Relaxed structures from a DFT study of the reaction Si-O + H2O → Si-OH + H-O of one molecule with one Si-O bond in amorphous MgSiO3

They can include metastable forms, forms that only their symmetry keeps from distorting, and reference structures, such as a clean host or a free molecule. Many lattices were held, and may come from another functional. Learned potentials proposed many of the starting structures, and made any amorphous part.

A cell of the film with the gas or its products, at a minimum along the reaction's path (2 H, 22 Mg, 67 O and 22 Si atoms), relaxed in r2SCAN+rVV10:
113
Lattice="10.9945 -0.0301 -0.0708 -0.03 10.5955 -0.1813 -0.0711 -0.1812 11.2351" pbc="T T T"
O 4.233 0.251 0.046
Mg 2.255 1.475 0.315
O 4.121 3.743 0.311
Si 1.071 4.63 0.267
Mg 6.279 1.184 0.376
Si 9.351 3.57 0.53
O 8.188 4.693 0.615
O 6.059 5.939 0.587
Si 3.518 9.591 0.632
O 10.76 4.229 1.104
Mg 4.225 5.698 1.078
O 8.289 7.354 1.072
O 10.374 9.589 1.107
O 9.066 2.16 1.314
O 2.087 5.519 1.294
O 6.795 10.248 1.279
Si 7.499 6.035 1.4
O 2.273 10.339 1.373
Si 4.335 3.114 1.825
O 4.501 8.923 1.755
Mg 8.48 9.109 1.796
O 5.685 2.259 2.024
O 2.957 2.259 2.066
Si 5.854 9.615 2.408
Mg 0.668 10.149 2.557
O 4.334 4.483 2.661
O 0.509 7.102 2.797
Si 9.479 1.62 2.853
Si 1.747 6.023 2.861
O 0.107 1.492 2.985
O 7.38 5.574 2.957
O 8.722 0.219 3.238
Mg 3.449 0.664 3.234
O 6.76 8.67 3.304
Mg 1.454 2.84 3.426
O 3.049 6.847 3.427
H 2.823 8.793 3.542
O 5.315 0.14 3.681
Mg 5.912 4.583 3.715
Mg 6.915 1.525 3.761
O 8.738 2.715 3.795
O 1.421 4.741 3.752
O 2.428 9.661 3.775
O 9.014 7.746 3.881
Si 10.59 7.57 3.997
O -0.041 9.257 4.23
Mg 7.179 7.04 4.323
O 2.592 1.796 4.591
O 5.405 6.199 4.635
O 6.062 2.956 4.817
Mg 8.371 9.525 4.767
H 2.182 9.577 4.755
Si 3.947 6.805 4.888
Mg 9.13 3.912 5.238
O -0.001 6.663 5.327
O 4.082 8.334 5.368
Mg 5.461 9.847 5.359
O 7.455 0.552 5.666
O 0.104 3.469 5.749
Mg 1.254 5.156 5.729
Si 0.037 9.791 5.846
O 6.986 8.473 5.864
O 10.664 0.772 5.983
O 3.094 5.907 5.953
Si 3.123 1.677 6.087
O 8.187 5.726 6.15
O 1.532 9.511 6.23
O 4.026 0.404 6.336
Si 5.591 3.043 6.338
O 9.782 8.974 6.396
O 3.967 3.044 6.507
Si 0.253 2.171 6.707
Mg 9.715 7.027 6.72
O 8.626 2.852 6.8
O 5.853 4.553 6.834
Mg 3.287 9.249 6.929
Si 7.758 1.493 6.954
O 1.842 1.835 7.079
Si 7.071 5.502 7.345
O 6.24 1.988 7.376
Si 6.494 8.342 7.399
Mg 3.877 5.005 7.549
O 5.256 9.327 7.644
O 6.139 6.792 7.703
O 10.597 5.688 7.887
O 1.962 4.586 8.092
O 8.44 0.694 8.231
O 10.878 2.47 8.19
Mg 9.447 3.978 8.432
O 7.76 8.676 8.391
O 7.768 4.965 8.681
Si 1.016 5.736 8.75
O 1.92 7.101 8.658
O 2.788 9.598 8.805
Mg 1.888 2.756 8.902
Si 7.872 10.115 9.116
Mg 4.606 0.032 9.286
O 4.708 4.521 9.275
O 3.671 1.96 9.403
Mg 10.035 1.375 9.567
Si 2.013 8.444 9.591
O 6.549 -0.003 9.945
Si 4.632 3.106 10.045
O 0.467 8.683 10.053
O 9.202 10.134 10.07
O 9.377 3.06 10.2
Mg 6.707 4.607 10.294
O 0.659 5.486 10.314
O 6.132 2.657 10.425
O 0.462 0.621 10.787
O 1.577 3.112 10.842
Si 10.65 9.782 10.83
O 2.923 8.155 10.949

A cell of the film after the reaction (2 H, 22 Mg, 67 O and 22 Si atoms), relaxed in r2SCAN+rVV10:
113
Lattice="10.9945 -0.0301 -0.0708 -0.03 10.5955 -0.1813 -0.0711 -0.1812 11.2351" pbc="T T T"
O 2.873 8.271 -0.047
Mg 2.72 1.659 0.09
O 4.081 3.323 0.217
Si 1.159 4.56 0.165
O 4.078 0.129 0.271
Mg 6.843 1.536 0.486
Si 9.396 3.579 0.524
O 6.241 6.172 0.501
O 8.294 4.76 0.713
O 10.426 9.593 0.788
Si 3.479 9.455 0.909
O 10.889 4.023 1.01
O 8.935 2.125 1.219
O 2.15 5.33 1.228
O 8.522 7.385 1.33
Si 7.589 6.097 1.448
O 6.914 10.425 1.356
Mg 8.589 9.302 1.482
Mg 4.7 6.54 1.723
O 4.788 8.708 1.69
Si 4.405 3.2 1.8
O 5.812 2.416 2.043
O 2.424 9.979 2.028
O 3.064 2.317 2.184
O 4.5 4.678 2.415
Si 5.98 9.658 2.421
Mg 0.436 10.22 2.45
Si 9.47 1.522 2.753
O 0.088 1.64 2.807
Si 1.929 5.887 2.772
O 0.586 6.809 2.804
H 8.934 7.472 2.759
O 7.181 5.779 2.956
O 9.231 -0.063 3.12
O 3.181 6.888 3.225
Mg 3.411 0.713 3.301
O 6.97 8.779 3.317
Mg 1.395 2.862 3.529
O 9.797 4.937 3.531
O 5.264 0.132 3.614
O 8.536 2.387 3.719
O 9.238 7.544 3.748
Mg 6.647 1.733 3.772
O 1.832 4.696 3.826
Mg 5.812 4.763 3.789
Si 10.422 6.355 3.839
H 1.51 8.944 4.315
O 0.756 9.557 4.295
Mg 7.217 7.132 4.483
O 5.355 6.469 4.574
O 2.463 1.692 4.655
Mg 8.396 9.671 4.687
O 5.831 3.161 4.834
Si 3.885 7.061 4.808
Mg 9.362 3.699 4.888
O 3.937 8.616 5.219
O 0.054 6.458 5.399
Mg 5.484 10.001 5.42
O 7.285 0.711 5.494
O 0.279 3.325 5.594
Mg 1.415 5.075 5.765
O 3.096 6.194 5.929
O 7.001 8.635 5.872
Si 0.173 9.788 5.889
O 10.737 0.752 5.993
O 9.77 8.982 5.981
Si 3.075 1.708 6.118
O 8.025 6.098 6.18
O 4.037 0.492 6.334
Si 5.423 3.302 6.378
O 8.538 3.025 6.543
O 3.805 3.146 6.521
Mg 9.77 7.113 6.635
Si 0.301 2.153 6.715
Si 7.647 1.686 6.768
O 1.349 9.384 6.838
O 5.676 4.835 6.853
Mg 3.258 9.404 6.956
O 1.862 1.808 7.216
O 6.188 2.244 7.315
Si 6.977 5.724 7.353
Si 6.618 8.552 7.447
O 5.424 9.594 7.644
Mg 3.741 5.572 7.696
O 1.808 4.714 7.828
O 6.11 7.038 7.842
O 8.31 0.823 7.952
O 10.472 5.881 8
O 10.744 2.596 8.067
Mg 9.328 3.981 8.294
O 7.91 8.875 8.412
O 7.677 5.035 8.622
Mg 2.512 3.074 8.665
Si 0.936 5.779 8.723
O 2.143 6.94 8.789
O 3.172 9.347 8.929
Si 8.09 10.398 9.008
O 4.256 4.291 9.129
O 3.923 1.731 9.406
Mg 4.815 -0.106 9.537
Si 2.185 8.343 9.658
Mg 10.823 1.856 9.828
O 0.603 8.706 9.82
O 9.605 -0.095 9.922
Si 4.748 3.019 9.996
O 6.857 0.176 10.103
O 9.372 3.131 10.18
O 0.659 5.46 10.29
O 6.299 2.899 10.383
Mg 6.907 4.739 10.356
O 1.563 3.083 10.518
Si 10.868 9.862 10.581
O 0.907 0.568 10.89

A cell of the film with the gas or its products, at a minimum along the reaction's path (2 H, 22 Mg, 67 O and 22 Si atoms), relaxed in r2SCAN+rVV10:
113
Lattice="11.1061 0.2487 0.2754 0.2443 10.8023 -0.1162 0.2695 -0.1148 10.902" pbc="T T T"
O 7.816 10.266 0.204
Si 4.982 7.265 0.298
O 10.314 9.616 0.3
O 5.751 8.664 0.447
O 4.871 2.899 0.556
O 10.133 6.555 0.591
O 5.861 5.992 0.685
Mg 8.64 8.308 0.71
Si 3.827 1.671 0.779
O 4.604 0.3 0.873
O 9.265 1.417 0.937
O 1.466 6.642 0.908
O 9.321 4.035 1.116
Mg 3.778 9.534 1.238
Mg 7.597 2.707 1.362
O 3.772 7.491 1.382
Si 9.5 5.521 1.704
Mg 6.473 10.4 1.668
O 3.363 4.921 1.816
O 8.097 6.344 1.802
H 11.07 9.398 1.813
Si 2.699 6.327 1.922
Si 6.599 5.756 2.114
O 3.163 2.136 2.221
Mg 10.246 2.413 2.269
O 6.555 4.204 2.433
O 0.407 9.134 2.422
H 1.178 9.772 2.375
O 6.78 1.331 2.549
O 2.584 10.483 2.457
Mg 4.562 3.693 2.574
O 7.701 8.964 2.635
O 10.187 5.438 3.147
O 5.172 9.407 3.117
Si 2.171 1.186 3.189
O 0.624 1.704 3.214
O 6.059 6.783 3.284
O 2.279 6.696 3.426
Si 6.41 8.427 3.504
O 8.932 2.244 3.776
Si 7.437 1.644 3.974
Mg 0.865 7.917 3.987
O 9.965 7.792 4.322
Mg 3.557 9.917 4.331
O 4.448 4.237 4.503
Mg 8.853 9.356 4.529
O 2.918 1.097 4.622
Si 9.78 6.219 4.571
O 6.432 2.559 4.849
O 7.558 0.3 4.945
Mg 2.903 5.443 4.914
O 1.679 9.46 4.935
O 6.945 8.378 5.04
Mg 10.36 1.769 5.16
O 8.439 5.621 5.202
O 10.28 10.532 5.416
O 1.825 3.804 5.508
O 11.099 5.913 5.486
Si 5.41 3.563 5.593
Mg 6.653 6.401 5.593
O 4.288 8.894 5.809
Si 0.603 10.105 5.933
Si 0.379 4.3 5.977
O 2.065 6.995 5.999
Mg 2.388 2.045 6.219
O 10.28 3.503 6.171
O 4.506 6.415 6.431
O 0.626 0.902 6.454
O 6.359 4.541 6.467
Si 3.458 7.676 6.474
Si 7.485 0.565 6.617
O 4.454 2.697 6.666
Mg 8.361 4.021 6.661
O 5.811 0.511 6.788
Mg 6.128 9.051 6.766
O 8.275 1.897 7.006
O 7.989 9.931 7.198
Mg 0.562 7.062 7.339
O 0.594 4.874 7.539
O 6.95 7.091 7.509
O 9.675 7.429 7.532
O 11.497 9.448 7.567
Si 4.861 1.458 7.677
O 3.382 0.802 7.949
Mg 5.497 5.747 8.027
O 3.063 8.202 7.979
Mg 9.59 9.317 8.085
Si 8.38 6.835 8.305
Mg 10.579 1.385 8.43
O 1.942 2.75 8.385
O 8.517 5.214 8.5
O 5.382 9.362 8.619
Si 0.758 3.817 8.776
Si 2.313 1.292 9.119
O 5.574 1.801 9.063
O 1.031 0.381 9.24
O 10.544 3.176 9.217
Si 4.074 8.591 9.17
O 9.427 0.142 9.34
O 5.307 4.39 9.279
O 0.845 7.261 9.341
Mg 1.183 9.239 9.57
O 4.671 7.078 9.669
O 8.295 7.818 9.65
Mg 6.942 9.313 9.762
Si 5.882 3.139 10.002
Mg 8.988 4.01 9.955
O 1.104 4.687 10.079
O 3.147 9.243 10.31
O 7.431 3.064 10.43
O 2.956 1.609 10.546
Si 0.821 6.228 10.546
Si 9.585 10.771 10.839

A cell of the film after the reaction (2 H, 22 Mg, 67 O and 22 Si atoms), relaxed in r2SCAN+rVV10:
113
Lattice="11.1061 0.2487 0.2754 0.2443 10.8023 -0.1162 0.2695 -0.1148 10.902" pbc="T T T"
Si 4.988 7.292 0.248
O 7.814 10.334 0.193
O 10.298 9.699 0.293
O 4.882 2.94 0.482
O 10.15 6.567 0.517
O 5.742 8.691 0.454
O 5.863 6.016 0.626
Si 3.852 1.696 0.698
Mg 8.7 8.384 0.735
O 4.647 0.333 0.793
O 9.266 1.491 0.917
O 9.287 4.063 0.938
O 1.395 6.612 1.04
Mg 3.83 9.566 1.239
Mg 7.602 2.757 1.282
O 3.747 7.5 1.297
Si 9.476 5.508 1.595
O 3.381 4.92 1.732
O 8.113 6.395 1.73
Mg 6.486 10.473 1.656
Si 2.757 6.328 1.934
Si 6.617 5.799 2.05
O 3.187 2.146 2.137
Mg 10.269 2.538 2.199
O 6.58 4.246 2.363
O 2.588 10.486 2.388
O 6.776 1.413 2.502
Mg 4.588 3.701 2.501
H 11.125 7.324 2.479
O 7.747 9.012 2.64
O 10.136 5.287 3.034
Si 2.172 1.184 3.087
O 0.655 1.789 3.111
O 5.189 9.456 3.052
O 6.08 6.836 3.211
O 10.647 7.651 3.264
O 2.495 6.712 3.468
Si 6.415 8.472 3.46
O 8.96 2.339 3.691
Si 7.483 1.724 3.903
Mg 3.53 9.946 4.242
O 4.533 4.274 4.425
Si 9.894 6.405 4.352
Mg 1.069 7.664 4.38
Mg 8.884 9.484 4.446
O 2.91 1.128 4.538
O 6.533 2.642 4.824
O 1.679 9.464 4.844
O 7.571 0.375 4.864
Mg 10.431 1.905 5.031
Mg 3.083 5.477 4.968
O 8.552 5.708 5
O 6.9 8.437 5.001
O 10.343 10.704 5.12
O 11.251 5.999 5.233
O 9.722 7.914 5.253
Si 5.492 3.635 5.532
O 1.917 3.897 5.484
Mg 6.816 6.48 5.521
O 4.292 8.963 5.765
Si 0.573 10.189 5.754
Si 0.457 4.436 5.856
O 10.358 3.641 6.049
O 2.076 7.063 6.021
Mg 2.406 2.092 6.126
H 9.576 7.71 6.226
O 0.636 0.964 6.35
O 6.436 4.648 6.378
O 4.491 6.452 6.397
Si 7.548 0.637 6.534
Mg 8.442 4.097 6.49
Si 3.493 7.752 6.454
O 4.534 2.768 6.595
O 5.874 0.556 6.745
Mg 6.164 9.144 6.718
O 8.347 1.966 6.922
O 8.095 9.99 7.071
O 0.623 4.994 7.443
O 11.388 9.528 7.361
O 7.026 7.163 7.462
Mg 0.694 7.259 7.493
Si 4.895 1.512 7.597
O 9.753 7.469 7.716
O 3.403 0.867 7.835
Mg 5.561 5.797 7.952
O 3.076 8.266 7.951
Mg 9.601 9.415 8.132
O 1.968 2.809 8.3
Mg 10.631 1.407 8.358
Si 8.38 6.873 8.374
O 8.507 5.254 8.474
O 5.408 9.416 8.577
Si 0.794 3.903 8.665
Si 2.34 1.341 9.024
O 5.568 1.836 9.003
O 10.595 3.238 9.098
Si 4.098 8.649 9.137
O 1.077 0.398 9.174
O 5.331 4.432 9.193
O 9.422 0.25 9.327
O 0.971 7.406 9.461
O 4.707 7.133 9.607
O 8.24 7.854 9.701
Mg 8.996 3.976 9.839
Mg 6.909 9.369 9.803
Si 5.888 3.177 9.927
Mg 1.232 9.377 9.935
O 1.17 4.772 9.973
O 7.433 3.067 10.342
O 3.213 9.296 10.309
O 2.995 1.637 10.449
Si 0.864 6.263 10.562
Si 9.579 10.848 10.826

A cell of the film with the gas or its products, at a minimum along the reaction's path (2 H, 22 Mg, 67 O and 22 Si atoms), relaxed in r2SCAN+rVV10:
113
Lattice="10.9693 -0.3859 0.3161 -0.3975 10.651 0.1756 0.3223 0.1796 11.1944" pbc="T T T"
O 1.817 10.08 0.485
Mg 5.115 6.945 0.586
Mg 0.734 8.504 0.635
O 9.391 5.874 0.698
O 1.4 6.685 0.828
O 1.032 1.906 0.866
O 9.357 0.82 0.992
O 3.925 8.507 1.086
O 8.052 3.578 1.158
Si 1.68 3.415 1.287
O 6.823 8.623 1.387
Mg 4.524 1.972 1.529
O 6.408 1.447 1.775
O 3.094 3.297 2.049
O 10.249 8.742 2.047
Mg 8.601 9.685 1.988
Mg 1.785 0.276 2.115
Mg 10.518 5.344 2.332
O 0.669 4.118 2.358
O 4.659 6.364 2.431
O 3.602 0.639 2.727
Si 7.771 3.726 2.81
Mg 3.123 7.823 2.833
O 1.428 8.967 2.946
O 6.285 4.329 2.994
Si 6.932 0.947 3.203
Si -0.132 8.606 3.217
Mg 6.168 8.584 3.215
O 8.872 4.675 3.438
O 7.356 10.221 3.416
O 0.504 1.27 3.493
Mg 3.167 4.721 3.558
Si 5.649 5.748 3.578
O 7.872 2.274 3.656
O 10.336 6.712 3.694
O 4.396 9.037 3.848
O 6.819 6.844 3.898
Si 4.357 -0.081 3.956
O 2.253 6.424 4.035
Mg 0.759 3.114 4.058
O 5.714 0.809 4.26
O 9.927 9.208 4.466
Mg 8.626 6.33 4.582
O 4.629 5.318 4.738
Si 10.734 -0.015 4.908
O 2.52 3.387 4.872
Mg 8.533 2.144 5.544
Si 1.651 6.838 5.459
O 0.715 8.102 5.481
O 3.086 10.592 5.496
O 9.37 0.434 5.648
O 10.227 3.11 5.588
O 0.827 0.069 5.793
O 0.769 5.495 6.071
O 8.645 7.638 6.239
O 4.827 2.682 6.289
Si 3.239 3.092 6.298
O 6.531 5.673 6.318
Si 2.333 0.29 6.362
H 6.856 6.585 6.352
Mg 4.49 5.854 6.64
Si 10.39 4.262 6.666
O 9.056 5.198 6.702
O 2.708 6.944 6.741
Mg 8.436 9.505 6.818
O 2.422 1.798 6.895
O 7.313 2.134 6.996
Mg 0.225 8.877 7.146
H 6.642 5.215 7.206
O 3.211 4.36 7.289
Si 5.907 2.759 7.506
Si 8.922 6.664 7.502
O 1.925 9.838 7.742
Mg 1.747 5.384 7.847
O 5.079 7.469 7.912
O 6.892 9.517 7.979
O 10.66 3.673 8.182
Mg 3.29 8.308 8.157
O 5.949 4.194 8.252
O 10.312 6.838 8.285
O 9.767 9.585 8.357
O 7.639 6.931 8.476
Mg 7.403 0.773 8.604
Si 6.422 8.066 8.56
O 5.567 1.605 8.686
O 8.602 2.166 9.479
Si 9.731 3.283 9.494
O 1.671 6.361 9.474
O 3.074 1.773 9.58
Mg 1.883 10.681 9.621
O 3.501 9.354 9.765
O 0.301 0.662 9.931
O 9.065 4.715 9.918
Si 10.119 9.517 9.919
Si 4.58 1.807 10.017
O 0.33 8.84 9.955
Mg 5.513 4.771 10.101
Mg 10.735 6.517 10.175
O 6.291 8.253 10.202
O 7.366 0.133 10.47
O 10.81 2.865 10.633
O 4.102 6.106 10.67
O 8.858 9.066 10.809
O 5.179 3.039 10.891
Si 2.492 6.002 10.857
O 2.13 4.432 11.122
Si 7.247 9.283 11.059
O 4.855 0.611 11.151
O 6.938 5.705 11.231
Si 3.682 9.807 11.304
Si 11.006 1.45 11.399
Mg 7.938 1.765 11.421
Si 8.44 5.17 11.399

A cell of the film with the gas or its products, at a minimum along the reaction's path (2 H, 22 Mg, 67 O and 22 Si atoms), relaxed in r2SCAN+rVV10:
113
Lattice="10.9693 -0.3859 0.3161 -0.3975 10.651 0.1756 0.3223 0.1796 11.1944" pbc="T T T"
O 1.809 10.063 0.494
Mg 5.114 6.941 0.564
Mg 0.725 8.481 0.618
O 9.403 5.862 0.704
O 1.449 6.689 0.845
O 1.031 1.904 0.866
O 9.358 0.814 0.993
O 3.926 8.487 1.086
O 8.073 3.562 1.166
Si 1.68 3.41 1.294
O 6.799 8.585 1.373
Mg 4.525 1.95 1.545
O 6.414 1.445 1.793
O 10.237 8.698 2.033
Mg 8.603 9.66 1.953
Mg 1.793 0.269 2.121
O 3.094 3.28 2.057
O 0.675 4.12 2.366
Mg 10.495 5.33 2.358
O 4.61 6.298 2.394
O 3.61 0.62 2.748
Si 7.779 3.706 2.812
Mg 3.103 7.809 2.812
O 1.425 8.954 2.936
O 6.283 4.301 2.97
Si 6.944 0.932 3.213
Si -0.134 8.594 3.207
Mg 6.18 8.594 3.214
O 7.371 10.207 3.395
O 0.548 1.286 3.495
Mg 3.214 4.739 3.539
O 8.851 4.674 3.46
Si 5.669 5.749 3.498
O 7.873 2.265 3.676
O 10.335 6.703 3.717
O 6.835 6.831 3.819
O 4.396 9.007 3.847
Mg 0.819 3.123 4.072
O 2.292 6.422 4.063
Si 3.967 10.541 4.146
O 5.731 0.769 4.273
O 9.956 9.231 4.441
Mg 8.609 6.35 4.621
O 4.721 5.327 4.733
Si 10.762 -0.002 4.897
O 2.593 3.413 4.871
Si 1.654 6.852 5.467
O 0.725 8.118 5.481
O 3.103 10.566 5.518
O 9.39 0.438 5.626
Mg 8.57 2.147 5.556
O 10.267 3.117 5.579
O 0.842 0.1 5.798
H 6.212 4.866 5.753
O 0.797 5.5 6.092
O 8.699 7.686 6.216
O 4.897 2.701 6.308
Si 3.307 3.124 6.3
Si 2.347 0.309 6.371
O 6.514 5.51 6.423
O 9.068 5.214 6.624
Mg 4.503 6.014 6.61
Si 10.401 4.277 6.654
O 2.705 6.983 6.75
Mg 8.436 9.52 6.798
O 2.482 1.825 6.883
O 7.346 2.068 7.011
Mg 0.192 8.881 7.138
O 3.297 4.412 7.27
H 6.553 4.98 7.3
Si 8.877 6.666 7.45
Si 5.948 2.681 7.557
Mg 1.807 5.4 7.846
O 1.908 9.863 7.755
O 5.051 7.514 7.889
O 6.905 9.51 7.968
Mg 3.282 8.363 8.146
O 10.621 3.67 8.168
O 10.259 6.834 8.269
O 6.044 4.072 8.367
O 7.598 6.897 8.428
O 9.755 9.609 8.362
Si 6.422 8.055 8.52
Mg 7.442 0.727 8.623
O 5.572 1.515 8.7
O 8.601 2.147 9.498
Si 9.721 3.274 9.493
O 1.655 6.345 9.486
O 3.091 1.766 9.59
Mg 1.878 10.684 9.636
O 3.492 9.354 9.774
O 0.307 0.65 9.943
O 9.059 4.705 9.927
O 0.319 8.822 9.941
Si 10.116 9.512 9.919
Si 4.596 1.772 10.034
Mg 5.527 4.737 10.143
Mg 10.708 6.497 10.142
O 6.297 8.232 10.172
O 7.359 0.113 10.488
O 10.817 2.856 10.619
O 4.11 6.086 10.65
O 8.858 9.065 10.822
O 5.204 2.997 10.909
Si 2.499 5.994 10.859
Si 7.237 9.256 11.05
O 2.137 4.425 11.13
O 4.851 0.588 11.182
O 6.944 5.692 11.261
Si 3.673 9.79 11.316
Si 11.005 1.448 11.399
Mg 7.929 1.753 11.426
Si 8.449 5.158 11.41

A cell of the film after the reaction (2 H, 22 Mg, 67 O and 22 Si atoms), relaxed in r2SCAN+rVV10:
113
Lattice="10.9693 -0.3859 0.3161 -0.3975 10.651 0.1756 0.3223 0.1796 11.1944" pbc="T T T"
Mg 7.643 1.579 0.285
O 1.803 9.911 0.471
O 9.307 5.875 0.602
Mg 5.069 6.883 0.633
Mg 0.579 8.411 0.601
O 1.075 1.872 0.834
O 1.308 6.615 0.831
O 9.392 0.853 1.015
O 7.997 3.557 1.126
O 3.95 8.451 1.144
Si 1.727 3.382 1.292
Mg 4.472 1.901 1.548
O 6.981 8.649 1.499
O 6.383 1.478 1.803
Mg 1.665 0.142 2.07
O 3.146 3.338 2.064
Mg 10.603 5.302 2.132
O 10.521 9.056 2.176
Mg 8.748 9.794 2.239
O 0.674 4.066 2.319
O 4.791 6.417 2.624
O 3.506 0.631 2.744
Si 7.836 3.718 2.789
Mg 3.206 7.895 2.94
O 6.419 4.433 3.092
Si 6.878 1.005 3.248
O 1.564 8.994 3.173
O 9.029 4.615 3.293
O 10.371 6.781 3.339
Mg 6.202 8.635 3.258
Si 0.001 8.613 3.39
O 0.415 1.239 3.517
O 7.321 10.295 3.516
Mg 3.367 4.761 3.649
O 7.864 2.303 3.687
Si 5.815 5.82 3.754
O 4.449 9.125 3.918
Si 4.298 -0.016 3.992
Mg 0.813 3.072 4.009
O 2.414 6.45 4.118
O 6.992 6.924 4.062
O 5.628 0.933 4.268
Mg 8.88 6.218 4.393
O 9.818 9.183 4.461
O 2.582 3.416 4.817
Si 10.66 -0.05 4.937
O 4.922 5.361 5.006
O 0.401 7.937 5.197
O 3.459 0.007 5.384
Si 1.557 6.831 5.406
O 10.27 3.011 5.535
Mg 8.526 2.118 5.588
H 7.564 7.587 5.609
O 9.329 0.398 5.743
O 0.418 10.578 5.911
O 0.845 5.4 5.973
O 9.213 5.295 6.197
O 8.381 7.727 6.154
Si 3.159 3.138 6.302
Si 2.251 0.34 6.38
O 4.703 2.598 6.365
Si 10.405 4.25 6.518
H 7.269 4.793 6.562
O 2.213 1.888 6.829
O 2.261 7.254 6.836
O 7.065 5.668 6.918
O 7.253 2.307 7.014
Mg 4.988 5.594 7.011
Mg 8.396 9.544 7.013
Mg 0.252 8.699 7.078
O 3.182 4.469 7.216
Si 8.53 6.494 7.359
Si 5.787 2.724 7.566
Mg 1.743 5.512 7.787
O 1.885 9.899 7.763
O 5.068 7.469 7.965
O 10.475 3.715 8.071
O 10.042 6.699 8.051
Mg 3.318 8.428 8.053
O 6.762 9.628 8.054
O 5.614 4.134 8.329
O 9.835 9.538 8.314
O 7.7 7.246 8.591
Mg 7.356 0.783 8.72
O 5.549 1.539 8.726
Si 6.359 8.159 8.673
Si 9.684 3.257 9.439
O 3.049 1.68 9.537
O 8.573 2.125 9.491
O 1.489 6.252 9.496
Mg 1.865 10.588 9.656
O 3.527 9.278 9.76
O 0.304 0.593 9.946
O 8.966 4.668 9.879
O 0.277 8.731 9.89
Si 10.115 9.469 9.884
Si 4.533 1.722 10.043
Mg 10.519 6.459 9.97
Mg 5.355 4.705 10.189
O 6.235 8.31 10.33
O 10.816 2.82 10.529
O 7.369 0.137 10.584
O 4.004 6.107 10.696
O 8.843 9.032 10.743
Si 2.384 5.954 10.84
O 5.093 2.958 10.929
O 2.138 4.366 11.106
O 4.806 0.53 11.177
O 6.839 5.655 11.228
Si 7.286 9.29 11.164
Si 3.676 9.699 11.313
Si 11.032 1.435 11.371
Si 8.358 5.146 11.358

A cell of the film with the gas or its products, at a minimum along the reaction's path (2 H, 22 Mg, 67 O and 22 Si atoms), relaxed in r2SCAN+rVV10:
113
Lattice="10.9693 -0.3859 0.3161 -0.3975 10.651 0.1756 0.3223 0.1796 11.1944" pbc="T T T"
O 1.873 10.126 0.437
O 9.357 5.713 0.49
Mg 0.811 8.559 0.599
O 1.217 6.674 0.711
Mg 5.144 6.907 0.718
O 1.015 1.942 0.802
O 9.347 0.801 0.973
O 3.95 8.537 1.096
O 7.998 3.541 1.206
Si 1.64 3.457 1.265
O 6.95 8.549 1.448
Mg 4.458 2.015 1.473
O 6.351 1.463 1.703
Mg 1.707 0.29 2.031
O 10.347 8.871 1.97
O 3.05 3.377 2.056
Mg 8.637 9.724 2.116
Mg 10.457 5.332 2.209
O 0.574 4.108 2.298
O 3.515 0.681 2.648
O 4.814 6.525 2.665
Si 7.765 3.772 2.838
Mg 3.18 7.865 2.908
O 1.473 8.969 2.908
Si 6.864 1.01 3.145
O 6.297 4.413 3.102
Si -0.097 8.633 3.132
Mg 6.173 8.561 3.242
O 8.881 4.727 3.422
O 7.261 10.276 3.427
O 0.469 1.265 3.468
O 10.352 6.747 3.53
O 7.824 2.296 3.64
Mg 3.352 4.659 3.705
Si 5.777 5.83 3.8
O 4.419 9.143 3.835
Si 4.276 -0.005 3.882
Mg 0.758 3.124 4.012
O 2.368 6.347 4.037
O 6.942 6.912 4.133
O 5.587 0.98 4.163
O 9.865 9.208 4.33
Mg 8.779 6.395 4.635
Si 10.684 -0.042 4.858
O 2.528 3.335 4.883
O 4.845 5.355 5.023
O 3.448 -0.022 5.273
Si 1.673 6.748 5.429
O 0.737 8.014 5.367
Mg 8.479 2.126 5.538
O 10.18 3.072 5.505
O 9.349 0.413 5.637
H 6.011 0.822 5.864
O 0.385 10.563 5.867
O 0.695 5.442 5.982
Si 2.257 0.174 6.319
O 4.707 2.626 6.397
Si 3.106 2.991 6.37
O 8.892 7.746 6.365
O 6.526 0.281 6.507
O 8.992 5.256 6.505
Si 10.284 4.243 6.56
H 5.711 10.057 6.712
O 2.652 6.83 6.756
O 2.243 1.686 6.854
O 7.317 2.769 6.871
Mg 8.401 9.548 6.915
Mg 4.437 5.672 6.954
Mg 0.075 8.773 6.99
O 2.967 4.238 7.361
Si 5.874 3.018 7.494
Si 8.893 6.603 7.507
O 1.877 9.708 7.679
Mg 1.547 5.354 7.829
O 4.994 7.337 8.047
O 10.483 3.693 8.106
O 5.58 4.459 8.165
O 6.948 9.265 8.154
Mg 3.128 8.095 8.298
O 9.815 9.577 8.341
O 7.545 6.684 8.389
O 10.277 6.665 8.35
Mg 7.216 0.578 8.611
O 5.715 1.852 8.731
Si 6.395 7.838 8.654
O 8.649 1.828 9.309
O 3.119 1.716 9.399
Si 9.578 3.118 9.376
O 1.816 6.45 9.39
Mg 1.903 10.636 9.547
O 3.538 9.33 9.747
O 0.316 0.657 9.921
O 8.655 4.369 9.858
O 0.402 8.869 9.93
Si 10.154 9.512 9.896
Si 4.572 1.874 9.956
Mg 5.432 4.838 10.111
Mg 10.847 6.584 10.227
O 6.352 8.052 10.302
O 7.311 -0.029 10.505
O 10.7 2.841 10.538
O 8.904 8.971 10.75
Si 2.469 6.013 10.845
O 4.074 6.134 10.838
O 5.004 3.126 10.887
O 4.878 0.662 11.069
O 2.067 4.449 11.069
Si 7.314 9.144 11.09
Si 8.343 5.032 11.331
O 6.859 5.639 11.302
Si 3.735 9.835 11.273
Si 10.976 1.458 11.35
Mg 7.923 1.626 11.371
